Relaxed structures: In0.625Ga0.375As/Al0.625Ga0.375As0.3125Sb0.6875 on InP(001)

Each layer is strained to the substrate's lattice, and an alloy is one quasirandom cell.

Bulk Al0.625Ga0.375As0.3125Sb0.6875, strained in its (001) plane (10 Al, 5 As, 6 Ga and 11 Sb atoms), relaxed in r2SCAN+rVV10:
32
Lattice="8.3226 0 0 0 8.3226 0 0 0 12.1832" pbc="T T T"
Ga 4.162 0.113 0.641
Al 8.321 0.006 0.703
Ga 4.145 4.053 0.663
Ga 0.014 4.16 0.725
Sb 2.093 0.042 2.274
Sb 6.23 0.043 2.276
Sb 2.086 4.12 2.265
Sb 6.238 4.123 2.265
Al 2.097 6.225 3.8
Al 6.229 6.241 3.824
Al 1.977 2.101 3.928
Al 6.356 2.086 3.947
As 0.021 2.104 5.434
Sb 4.153 2.097 5.41
Sb 0.017 6.225 5.412
Sb 4.148 6.219 5.417
Al 0.103 0.107 6.886
Al 0.008 4.06 6.971
Ga 4.16 4.155 7.013
Al 4.051 8.321 6.961
As 2.069 0.034 8.397
Sb 6.247 0.023 8.388
As 2.089 4.13 8.378
As 6.239 4.117 8.374
Ga 2.074 6.23 9.727
Al 2.175 2.094 9.817
Ga 6.25 6.133 9.79
Al 6.133 2.182 9.902
Sb 0.012 2.106 11.331
As 4.135 2.101 11.338
Sb 0.014 6.218 11.331
Sb 4.149 6.227 11.342

A superlattice of the two layers (15 Al, 30 As, 16 Ga, 17 In and 18 Sb atoms), relaxed in r2SCAN:
96
Lattice="8.3226 0 0 0 8.3226 0 0 0 36.1671" pbc="T T T"
In 0.004 0.062 0.722
In 0.009 4.105 0.707
Ga 4.152 4.148 0.787
In 4.155 0.011 0.852
As 2.168 4.148 2.213
As 6.155 4.148 2.175
As 6.28 0.015 2.324
As 2.042 0.016 2.353
In 6.21 2.129 3.819
In 2.098 6.2 3.84
In 6.228 6.196 3.79
In 2.115 2.126 3.87
As 8.298 2.194 5.356
As 8.299 6.131 5.351
As 4.191 6.244 5.42
As 4.19 2.081 5.454
In 8.275 0 6.788
Ga 4.195 4.17 6.773
Ga 8.276 4.163 6.783
Ga 4.205 8.317 6.787
As 2.079 4.164 8.031
As 2.188 8.322 8.139
As 6.229 4.165 8.205
As 6.129 8.322 8.316
In 2.117 2.121 9.628
Ga 6.199 2.12 9.63
In 2.118 6.203 9.63
Ga 6.199 6.205 9.63
As 8.221 2.083 11.009
As 8.221 6.24 11
As 4.259 2.192 11.13
As 4.26 6.131 11.13
In 4.202 0 12.567
Ga 4.215 4.162 12.588
In 8.289 4.168 12.571
In 8.279 8.317 12.564
As 2.187 4.169 13.981
As 6.151 4.169 14.076
As 2.081 8.315 14.072
As 6.239 8.313 14.16
In 2.107 2.107 15.591
In 2.128 6.216 15.618
In 6.226 2.102 15.652
In 6.203 6.219 15.682
As 0.019 2.101 17.166
As 4.151 2.078 17.221
As 0.019 6.22 17.168
As 4.149 6.241 17.287
Ga 8.321 4.162 18.523
Al 0.014 8.321 18.47
Ga 4.155 0.034 18.611
Ga 4.167 4.125 18.593
Sb 2.039 0.026 20.133
Sb 6.291 0.027 20.115
Sb 2.051 4.131 20.095
Sb 6.276 4.135 20.13
Al 2.062 6.217 21.641
Al 1.964 2.104 21.74
Al 6.267 6.248 21.67
Al 6.374 2.076 21.765
As 0.024 2.106 23.25
Sb 4.155 2.096 23.191
Sb 4.148 6.219 23.204
Sb 0.019 6.223 23.268
Al 4.05 0.001 24.737
Al 0.106 0.116 24.693
Al 0.009 4.052 24.778
Ga 4.161 4.152 24.788
As 6.236 4.113 26.148
As 2.077 0.037 26.168
Sb 6.242 0.023 26.161
As 2.093 4.127 26.151
Ga 6.25 6.129 27.548
Ga 2.076 6.232 27.481
Al 2.174 2.093 27.57
Al 6.137 2.181 27.66
Sb 0.017 2.102 29.08
As 4.133 2.103 29.062
Sb 0.018 6.222 29.075
Sb 4.146 6.225 29.076
Ga 4.162 0.119 30.522
Al 8.319 0.004 30.63
Ga 4.133 4.048 30.557
Ga 0.03 4.162 30.64
Sb 6.227 4.119 32.127
Sb 2.118 0.046 32.156
Sb 6.202 0.047 32.162
Sb 2.099 4.116 32.18
Al 2.148 6.244 33.678
Al 6.176 6.229 33.668
Al 1.993 2.08 33.82
Al 6.328 2.099 33.807
Sb 0.001 6.253 35.149
As 8.321 2.077 35.22
Sb 4.161 2.149 35.306
Sb 4.162 6.173 35.331
